Relaxed point defects in YZr4N6 (Cmcm)

Each is one defect in a periodic cell, named by the atoms that it adds and removes. Nearby atoms may have rearranged, and its site needn't be the most stable one. Unless it was free, the lattice is the bulk crystal's, which may come from another functional.

Ag in place of one Y atom (AgN60Y9Zr40), relaxed in PBEsol:
110
Lattice="-7.9557 -5.3261 0 0 -10.6521 0 0 -21.3042 16.1929" pbc="T T T"
Zr -6.368 -14.577 0.768
Zr -4.768 -9.268 0.772
Zr -1.583 -9.251 0.769
Zr -7.953 -9.238 0.781
Zr -3.183 -3.942 0.771
N -7.953 -13.042 1.215
N -4.78 -13.093 1.31
N -1.584 -13.087 1.327
N -6.368 -7.761 1.328
N -3.171 -7.767 1.31
Zr -6.383 -11.783 2.228
Zr -3.209 -11.79 2.239
Zr -4.742 -6.464 2.239
Zr -1.569 -6.457 2.228
Zr -7.953 -17.02 2.29
N -6.296 -15.659 2.53
N -1.656 -10.333 2.529
N -3.181 -15.617 2.582
N -7.953 -10.273 2.588
N -4.77 -10.291 2.582
Y -6.34 -19.714 4.049
N -7.954 -18.051 4.049
N -4.745 -18.07 4.049
Ag -7.952 -14.424 4.04
Y -4.89 -14.371 4.05
Y -1.611 -14.388 4.049
N -3.206 -12.744 4.049
N -6.329 -12.647 4.049
Y -3.061 -9.044 4.05
N -1.62 -7.321 4.049
N -7.953 -20.926 5.51
N -4.77 -20.943 5.516
N -3.181 -15.617 5.516
N -6.295 -15.66 5.57
N -1.656 -10.334 5.57
Zr -7.953 -17.021 5.808
Zr -6.383 -22.435 5.871
Zr -4.743 -17.116 5.859
Zr -1.569 -17.109 5.871
Zr -3.207 -11.79 5.859
N -6.368 -18.413 6.77
N -3.17 -18.42 6.788
N -4.781 -13.093 6.789
N -1.584 -13.087 6.771
N -7.953 -23.694 6.884
Zr -7.953 -19.89 7.317
Zr -4.768 -19.92 7.327
Zr -1.583 -19.903 7.33
Zr -6.368 -14.577 7.33
Zr -3.182 -14.594 7.327
N -7.953 -26.624 8.11
N -6.362 -21.282 8.12
N -3.188 -21.296 8.127
N -4.763 -15.97 8.127
N -1.589 -15.956 8.119
Zr -7.954 -22.697 8.888
Zr -4.773 -22.7 8.884
Zr -1.592 -22.698 8.867
Zr -6.359 -17.372 8.867
Zr -3.178 -17.374 8.884
N -3.181 -24.185 9.437
N -7.954 -18.858 9.431
N -4.77 -18.859 9.437
N -6.359 -24.187 9.458
N -1.592 -18.861 9.458
Zr -7.954 -25.512 10.334
Zr -4.771 -25.512 10.331
Zr -6.365 -20.185 10.333
Zr -3.18 -20.186 10.331
Zr -1.586 -14.859 10.333
N -6.362 -27.001 10.694
N -7.953 -21.652 10.717
N -4.776 -21.672 10.703
N -1.589 -21.675 10.694
N -3.175 -16.345 10.703
N -6.362 -29.89 12.146
Y -7.953 -28.236 12.146
Y -4.771 -28.237 12.146
N -7.953 -24.573 12.145
N -4.765 -24.574 12.145
N -1.589 -24.564 12.146
Y -6.361 -22.914 12.145
Y -3.18 -22.911 12.146
N -3.187 -19.248 12.145
Y -1.59 -17.588 12.145
N -7.953 -32.304 13.574
N -6.362 -27.001 13.597
N -3.175 -26.998 13.588
N -4.776 -21.672 13.588
N -1.589 -21.675 13.597
Zr -6.365 -30.837 13.959
Zr -3.18 -30.838 13.96
Zr -7.954 -25.512 13.957
Zr -4.772 -25.512 13.96
Zr -1.586 -25.511 13.958
N -1.592 -29.513 14.833
N -6.359 -24.187 14.833
N -7.954 -29.51 14.86
N -4.77 -29.511 14.854
N -3.181 -24.185 14.854
Zr -4.773 -33.352 15.407
Zr -7.954 -33.349 15.402
Zr -6.359 -28.024 15.424
Zr -3.178 -28.026 15.406
Zr -1.592 -22.698 15.425
N -6.362 -31.934 16.172
N -3.188 -31.948 16.164
N -7.953 -26.625 16.182
N -4.764 -26.622 16.164
N -1.589 -26.608 16.172
